Relaxed crystal structures

CeNbSi (P4/nmm), relaxed in r2SCAN:
{"group": "P4/nmm", "origin": 2, "cell": {"a": 4.048, "c": 8.187}, "sites": [["Nb", "2a", 0.75, 0.25, 0], ["Ce", "2c", 0.25, 0.25, 0.6473], ["Si", "2c", 0.25, 0.25, 0.2203]]}

YNbSi (I4/mmm), relaxed in r2SCAN:
{"group": "I4/mmm", "cell": {"a": 3.977, "c": 15.709}, "sites": [["Nb", "4c", 0, 0.5, 0], ["Y", "4e", 0, 0, 0.324], ["Si", "4e", 0, 0, 0.1218]]}
